Orthorhombic MnTe5 from first principles

This crystal was derived from TiTe5 (Cmcm; itself a constructed crystal) by replacing Ti by Mn.

Structure relaxed by rVV10 in our DFT code. Also run on that structure: the hybrid HSE06 (our DFT code).

Computing times, on virtual CPUs of a shared AMD EPYC server
Method | k-points | One run
rVV10 (our DFT code) | 7×7×2 | 73 s on 2 CPUs
HISS (our DFT code) | 4×4×1 | 84 s on 4 CPUs
HSE06 (our DFT code) | 7×7×2 | 89 s on 16 CPUs
PBEsol+DMFT (w2dynamics) | 10×10×2 | not given
One run is the wall time to compute the 12-atom cell from scratch, at fixed geometry with those k-points, plus any analysis of its bands, orbitals and charges, which differs between methods. DMFT's k-points and times are for primitive cells, which can have fewer atoms, and one run covers its bands and all the iterations of its loop.

The formation energy's elemental references include antiferromagnetic fcc Mn. HSE06 tends to make a metal's bands too wide and its moments too large, so a GGA is often nearer to measurement. The density of states is a broadened average over interpolated bands, and can be 20% or more from the value at the Fermi level itself. Bulk MnTe5 was computed with parallel spins. At its relaxed geometry under rVV10, the lower of two antiparallel starts ends about 30 meV per magnetic atom higher, and no other order was tried. The geometry comes from the rVV10 functional, which tends to make lattice constants too large, by up to about 3%.

The crystal is orthorhombic (Cmcm). Its primitive cell in fractional coordinates:
a, b, c = 3.844, 7.154, 14.292 Å; α, β, γ = 90°, 90°, 74.42°
Mn 0.8176 0.3648 0.75
Mn 0.1824 0.6352 0.25
Te 0.1722 0.6555 0.75
Te 0.8278 0.3445 0.25
Te 0.6979 0.6042 0.9393
Te 0.3021 0.3958 0.0607
Te 0.3021 0.3958 0.4393
Te 0.6979 0.6042 0.5607
Te 0.569 0.862 0.349
Te 0.431 0.138 0.651
Te 0.431 0.138 0.849
Te 0.569 0.862 0.151

Method | Formation energy (eV/atom) | Spin moment per atom (μB) | Volume per atom (Å³) | Density of states within 0.4 eV of E_F (states/eV per atom)
rVV10 | 0.108 | 0.49 | 31.55 | 0.55
HSE06 | n/a | 0.54 | n/a | 0.43

It has no band gap in rVV10, and the states at the Fermi level are mainly Te p and Mn d. It has none in HSE06 either. r2SCAN-L in the program VASP has no result, as it failed a test of convergence. r2SCAN+rVV10 in the program VASP has no result, as its relaxation didn't settle in 14 steps. Dynamical mean-field theory (PBEsol+DMFT in w2dynamics; U = 6 eV and J = 0.76 eV on Mn d; a static U of 2 eV on Te p) describes the paramagnet at 600 K. Such results depend on U and J, and some true Mott insulators stay metals. The paramagnet is a bad metal, in which d electrons of Mn scatter too strongly to form quasiparticles, so it has no mass enhancement. It has unscreened d moments of up to 3.5 μB.

At 0 K, rVV10 finds it unstable, with imaginary vibration at the zone centre (down to 57i cm⁻¹). In rVV10 it is unstable against its elements.